Relaxed surfaces of Lu2Mo3O12 (C2/c)

Miller indices refer to the conventional cell with roughly a = 7.4 Å, b = 11.1 Å, c = 11.2 Å, beta = 109.4°. A slab's termination, or an adsorbate's site, needn't be the most stable one. Unless it was free, the lattice is the bulk crystal's, which may come from another functional.

A (010) slab (8 Lu, 12 Mo and 48 O atoms), relaxed in r2SCAN:
68
Lattice="7.4211 0 0 3.6649 10.5753 0 0 0 25.7205" pbc="T T F"
O 2.606 5.591 7.431
O 10.313 10.272 7.431
O 6.559 6.409 7.844
O 6.36 9.454 7.844
O 6.368 2.374 7.969
O 2.885 2.914 7.969
Mo 6.494 0.756 8.724
Mo 2.76 4.532 8.724
Mo 6.459 7.932 8.755
Lu 2.791 0.9 8.881
Lu 6.463 4.388 8.881
O 4.821 0.453 9.455
O 0.744 0.863 9.516
O 8.509 4.424 9.516
O 4.433 4.835 9.455
O 5.008 7.806 9.77
O 7.91 8.057 9.77
O 2.586 6.173 10.453
O 10.332 9.691 10.453
O 3.246 2.34 10.562
O 6.008 2.947 10.562
O 6.673 5.759 10.672
O 6.245 10.104 10.672
Mo 8.41 5.974 11.298
Mo 4.509 9.889 11.298
Lu 4.611 6.266 11.442
Lu 8.308 9.597 11.442
Mo 4.627 2.644 11.59
O 8.37 7.471 12.261
O 4.549 8.392 12.261
O 0.547 0.582 12.432
O 5.08 1.082 12.38
O 4.174 4.205 12.38
O 8.706 4.705 12.432
O 6.09 5.87 13.289
O 3.202 6.37 13.341
O 9.717 9.493 13.341
O 6.828 9.993 13.289
O 2.827 2.183 13.459
O 6.427 3.105 13.459
Mo 2.749 7.932 14.13
Lu 6.489 0.978 14.279
Lu 2.765 4.31 14.279
Mo 2.867 0.687 14.422
Mo 6.387 4.601 14.422
O 1.13 0.472 15.049
O 8.123 4.816 15.049
O 8.789 7.628 15.158
O 4.13 8.235 15.158
O 4.465 0.885 15.268
O 4.789 4.403 15.268
O 6.886 2.518 15.95
O 2.367 2.769 15.95
O 6.287 6.151 16.205
O 6.631 9.712 16.205
O 2.943 5.74 16.265
O 9.976 10.123 16.265
Lu 8.334 6.188 16.839
Lu 4.585 9.675 16.839
Mo 0.916 2.644 16.966
Mo 4.616 6.043 16.997
Mo 8.303 9.82 16.997
O 4.49 7.661 17.751
O 8.428 8.202 17.751
O 1.016 1.121 17.876
O 8.238 4.167 17.876
O 4.484 0.303 18.289
O 4.77 4.985 18.289

A (110) slab (8 Lu, 12 Mo and 48 O atoms), relaxed in r2SCAN:
68
Lattice="6.7067 0 0 2.0277 11.0072 0 0 0 29.1073" pbc="T T F"
O 1.221 4.684 7.364
O 6.487 9.691 8.555
O 0.723 2.203 8.693
Mo 1.008 3.984 8.88
O 3.069 9.304 9.56
O 2.502 4.145 9.845
O 6.494 4.922 9.843
Lu 0.674 0.497 9.968
O 2.845 0.309 10.134
Mo 6.06 9.987 10.158
O 7.807 7.497 10.333
O 5.871 2.093 10.807
Mo 2.702 8.056 10.762
O 5.372 8.516 10.929
O 3.693 6.522 10.954
O 7.628 10.489 10.979
Lu 5.992 6.443 11.31
Lu 2.753 4.632 11.901
O 1.039 0.695 12.121
O 3.295 2.405 12.14
O 4.966 4.476 12.112
Mo 5.931 2.957 12.296
O 2.613 8.831 12.34
O 0.867 3.529 12.491
O 1.222 6.227 12.619
O 5.781 10.744 12.893
Mo 2.61 1.044 13.016
Lu 8.07 10.514 13.279
O 5.587 1.777 13.636
O 5.421 6.672 13.565
O 3.03 5.228 14.087
O 7.442 8.536 14.189
Mo 1.519 6.956 14.291
O 3.306 10.925 14.428
O 2.827 1.797 14.679
Mo 4.615 5.766 14.816
O 5.399 4.185 14.918
O 3.103 7.493 15.02
O 7.419 6.05 15.542
O 7.253 10.945 15.472
Lu 4.77 2.207 15.828
Mo 1.496 0.671 16.091
O 7.059 1.978 16.214
O 4.911 6.495 16.488
O 5.266 9.193 16.616
O 3.521 3.891 16.767
Mo 6.909 9.765 16.812
O 3.067 1.019 16.986
O 7.875 8.246 16.996
O 2.838 10.317 16.967
Lu 3.38 8.089 17.207
Lu 6.848 6.279 17.797
O 5.212 2.233 18.129
O 7.468 4.206 18.178
O 2.44 6.2 18.153
Mo 3.432 4.665 18.346
O 6.969 10.629 18.301
O 5.033 5.225 18.775
Mo 6.78 2.735 18.949
O 1.261 1.405 18.973
Lu 3.431 1.218 19.139
O 6.346 7.8 19.265
O 3.632 8.577 19.262
O 3.064 3.418 19.547
Mo 5.125 8.738 20.227
O 5.411 10.519 20.415
O 6.353 3.031 20.552
O 4.912 8.038 21.744

A (021) slab (12 Lu, 18 Mo and 72 O atoms), relaxed in r2SCAN:
102
Lattice="7.4211 0 0 -0.0456 11.9603 0 0 0 33.0975" pbc="T T F"
O 3.485 1.976 7.51
Mo 3.116 2.473 9.074
O 2.858 4.259 9.089
O 6.641 4.915 9.106
O 1.612 1.634 9.675
O 3.479 11.511 9.676
O 6.526 11.657 9.829
O 4.485 2.095 10.174
Mo 4.942 11.319 10.608
Mo 6.545 5.266 10.741
Lu 1.103 11.817 10.691
O 6.523 7.045 10.836
O 2.982 7.583 10.833
Lu 2.853 5.386 10.882
O 5.025 9.602 11.044
O 4.871 4.783 11.336
O 6.717 3.145 11.533
O 0.83 4.998 11.5
O 2.301 10.228 11.677
O 2.646 3.355 11.853
O 4.837 0.308 12.135
Mo 2.72 8.616 12.24
Lu 4.695 2.545 12.338
O 0.972 1.195 12.365
Mo 0.914 2.992 12.37
Lu 6.353 8.503 12.478
O 7.031 10.757 12.479
O 1.16 8.064 12.84
O 3.183 5.921 13.095
O 4.196 8.571 13.346
O 5.932 6.511 13.416
Mo 6.47 11.748 13.917
O 6.117 1.567 13.984
O 0.618 3.502 13.994
O 3.109 2.088 14.101
Mo 4.56 5.719 14.146
O 5.028 3.978 14.164
O 6.752 8.897 14.688
O 5.093 10.96 14.653
O 2.355 9.396 14.976
O 0.348 11.575 15.073
O 4.124 6.691 15.619
Mo 2.783 2.61 15.716
Mo 0.859 8.8 15.687
Lu 4.526 9.002 15.685
Lu 6.486 2.959 15.751
O 2.74 4.391 15.796
O 6.571 5.206 15.956
O 1.2 7.121 16.091
O 1.088 2.16 16.252
O 2.91 0.578 16.52
O 4.42 2.466 16.578
O 6.242 0.884 16.846
O 6.085 7.883 17.007
O 0.713 9.799 17.141
Lu 0.844 0.085 17.347
O 4.544 10.613 17.302
Mo 4.547 0.434 17.382
Lu 2.758 6.003 17.413
Mo 6.425 6.204 17.41
O 3.16 8.314 17.479
O 6.936 3.429 18.025
O 4.929 5.608 18.121
O 2.191 4.045 18.444
O 0.532 6.107 18.41
O 2.256 11.027 18.934
O 4.22 0.956 18.996
Mo 2.724 9.285 18.952
O 1.212 1.477 19.113
O 6.667 11.503 19.104
Mo 0.814 3.256 19.18
O 1.352 8.493 19.681
O 3.089 6.433 19.752
O 4.101 9.084 20.003
O 6.124 6.94 20.258
O 0.253 4.248 20.619
Lu 0.931 6.501 20.619
Mo 6.416 0.052 20.728
O 6.358 1.849 20.733
Lu 2.635 0.499 20.76
Mo 4.564 6.389 20.858
O 2.492 2.736 20.963
O 4.639 11.649 21.244
O 4.983 4.776 21.421
O 6.454 10.006 21.598
O 0.568 11.859 21.564
O 2.414 10.221 21.762
O 2.259 5.402 22.054
Lu 4.431 9.618 22.215
O 4.303 7.422 22.264
O 0.761 7.96 22.261
Lu 6.181 3.188 22.406
Mo 0.739 9.739 22.356
Mo 2.342 3.685 22.49
O 2.845 0.949 22.924
O 0.758 3.347 23.268
O 5.717 1.41 23.423
O 3.805 3.494 23.422
Mo 4.213 0.571 24.023
O 0.643 10.089 23.991
O 4.426 10.746 24.009
O 3.845 1.068 25.587

A (023) slab (16 Lu, 24 Mo and 96 O atoms), relaxed in r2SCAN:
136
Lattice="7.4211 0 0 -0.0456 19.8177 0 0 0 27.7991" pbc="T T F"
O 3.12 9.069 7.505
O 2.884 2.669 7.6
O 2.961 15.941 7.674
O 3.933 13.01 8.201
O 3.43 6.102 8.273
O 5.262 10.51 8.588
O 6.755 12.916 8.6
O 5.318 4.052 8.772
O 4.579 17.786 8.771
O 2.835 0.026 8.864
O 6.06 6.825 8.886
Mo 2.8 9.19 9.145
Mo 5.171 12.241 9.075
O 6.192 0.173 9.151
Mo 2.677 2.259 9.211
Mo 4.739 5.681 9.251
O 1.149 8.516 9.327
Mo 2.834 15.781 9.347
O 0.927 1.59 9.386
Lu 6.406 8.869 9.444
O 2.542 10.932 9.521
Mo 4.452 19.288 9.543
O 1.609 14.504 9.627
Lu 0.801 19.13 9.566
Lu 1.09 12.473 9.738
Lu 6.319 2.407 9.775
O 4.301 1.696 9.949
O 2.515 3.785 10.106
O 4.251 8.481 10.094
O 2.1 17.302 10.134
O 4.306 15.232 10.184
O 7.044 10.94 10.571
O 6.739 17.817 10.667
O 4.9 12.558 10.861
O 4.2 5.83 11.028
O 6.632 4.168 11.1
O 4.177 18.946 11.243
O 6.726 8.225 11.501
O 1.301 19.327 11.624
O 1.224 6.095 11.681
O 6.878 1.565 11.77
O 0.883 12.995 11.823
O 2.358 8.594 11.893
O 6.702 15.165 11.863
O 2.145 2.118 12.175
Lu 2.701 4.383 12.243
Lu 4.511 7.752 12.25
Lu 4.622 14.324 12.235
Mo 0.895 7.698 12.264
Mo 6.408 11.116 12.306
O 2.532 15.294 12.298
Mo 6.503 17.42 12.346
O 5.03 10.054 12.425
Lu 2.76 17.63 12.415
Mo 0.893 0.999 12.59
Mo 0.849 14.61 12.603
O 4.861 16.691 12.567
Mo 6.436 4.503 12.818
O 4.761 3.664 12.953
O 0.701 16.826 12.976
O 6.121 6.208 13.05
O 0.268 10.316 13.2
O 0.693 4.04 13.342
O 5.969 12.599 13.253
O 6.458 18.919 13.294
O 3.148 6.289 13.465
O 3.036 12.995 13.531
O 2.646 19.547 13.749
O 0.882 7.751 14.05
O 0.426 1.192 14.334
O 0.492 14.303 14.269
O 2.881 3.441 14.457
O 4.491 8.379 14.505
O 4.981 14.699 14.546
O 3.26 16.983 14.599
O 4.874 1.273 14.749
O 6.234 3.817 14.846
O 2.827 10.472 14.823
Mo 4.559 2.977 14.981
Mo 2.681 6.482 15.21
O 6.088 10.607 15.232
Mo 2.679 12.689 15.196
Lu 0.768 9.668 15.384
O 5.919 17.244 15.374
Mo 4.446 9.878 15.453
O 0.996 12.004 15.501
Mo 4.541 16.182 15.493
Lu 6.438 19.546 15.549
Mo 2.633 19.6 15.535
Lu 0.873 3.098 15.556
O 1.429 5.363 15.625
Lu 6.327 12.974 15.564
O 4.247 12.133 15.936
O 1.171 18.704 15.907
O 4.117 5.915 16.029
O 2.645 14.303 15.976
O 2.35 1.385 16.118
O 2.227 7.971 16.175
O 4.223 19.073 16.298
O 6.772 8.353 16.556
O 4.362 3.312 16.699
O 6.794 1.651 16.771
O 6.049 14.74 16.938
O 4.21 9.482 17.132
O 3.905 16.358 17.228
O 6.643 12.066 17.616
O 1.059 3.695 17.693
O 1.428 9.996 17.665
O 6.699 18.817 17.705
O 6.694 5.785 17.85
Lu 4.675 5.073 18.024
Lu 2.439 14.825 18.061
Lu 2.727 8.168 18.233
O 1.919 12.794 18.172
Mo 6.497 8.01 18.256
O 0.986 16.366 18.278
O 2.647 5.891 18.413
Lu 4.543 18.429 18.355
Mo 6.255 1.8 18.548
Mo 0.694 11.517 18.452
O 2.379 18.782 18.472
Mo 0.897 5.222 18.589
O 4.802 7.308 18.648
Mo 5.779 15.057 18.724
Mo 0.728 18.108 18.654
O 4.934 0.655 18.913
O 0.739 7.455 18.935
O 5.677 3.428 19.027
O 6.371 9.512 19.028
O 4.194 14.382 19.199
O 5.687 16.788 19.211
O 0.144 1.379 19.526
O 7.016 14.288 19.598
O 0.567 11.357 20.125
O 0.69 4.811 20.199
O 0.408 18.229 20.294
